Relaxed point defects in YCuTeO (P4/nmm)

Each is one defect in a periodic cell, named by the atoms that it adds and removes. Nearby atoms may have rearranged, and its site needn't be the most stable one. Unless it was free, the lattice is the bulk crystal's, which may come from another functional.

Cu in place of one Te atom (Cu17O16Te15Y16, charge +1), relaxed in r2SCAN:
64
Lattice="-7.9638 -7.9638 0 7.9638 -7.9638 0 0 -7.9638 9.3919" pbc="T T T"
O -0.995 -14.931 0.001
O -2.981 -12.937 0.015
O -1 -10.96 0.02
O 2.997 -10.954 0.027
O -4.967 -10.944 0.025
O -2.986 -8.967 0.036
O 4.983 -8.96 0.016
O -2.986 -4.966 0.035
O -0.999 -2.974 0.019
Y 0.994 -6.966 1.018
Y 0.997 -14.93 1.061
Y -2.983 -10.956 1.111
Y 0.992 -10.944 1.069
Y 4.982 -10.943 1.11
Y -2.973 -6.966 1.078
Y 4.97 -6.966 1.063
Y 0.993 -2.989 1.069
Te -4.984 -12.952 2.941
Te -0.983 -8.943 2.937
Te 2.983 -8.941 2.935
Te -0.984 -4.989 2.938
Te -0.963 -16.911 3.008
Te -0.967 -12.954 3.008
Te 2.944 -12.965 3.016
Te -5.018 -8.926 3.012
Cu -4.912 -14.933 4.717
Cu -6.976 -12.907 4.712
Cu -3.014 -12.927 4.679
Cu 5 -12.929 4.658
Cu -4.957 -10.979 4.678
Cu 6.951 -10.988 4.695
Cu -1.014 -10.916 4.697
Cu 3.012 -10.913 4.679
Cu -2.96 -8.969 4.661
Cu 0.992 -8.989 4.708
Cu 4.951 -8.969 4.679
Cu -1.031 -6.97 4.722
Cu 0.994 -16.809 4.82
Cu -0.896 -14.934 4.769
Cu 2.845 -14.929 4.809
Cu 0.985 -13.057 4.827
Cu 0.964 -14.935 6.311
Te 1 -18.836 6.417
Te -2.875 -14.931 6.438
Te 4.878 -14.932 6.418
Te 0.999 -11.022 6.419
Te 4.976 -10.951 6.447
Te -2.991 -10.948 6.446
Te 1.01 -6.968 6.413
Y -0.998 -20.898 8.335
Y -1.025 -16.952 8.321
Y 3.017 -16.957 8.324
Y -4.96 -16.928 8.346
Y -4.961 -12.933 8.345
Y -1.023 -12.909 8.32
Y 3.016 -12.905 8.323
Y -0.998 -8.963 8.334
O 0.994 -16.916 9.327
O -0.984 -14.93 9.322
O 2.977 -14.93 9.326
O 0.993 -12.944 9.328
O 0.998 -20.898 9.386
O -4.959 -14.93 9.39
O 0.998 -8.961 9.386
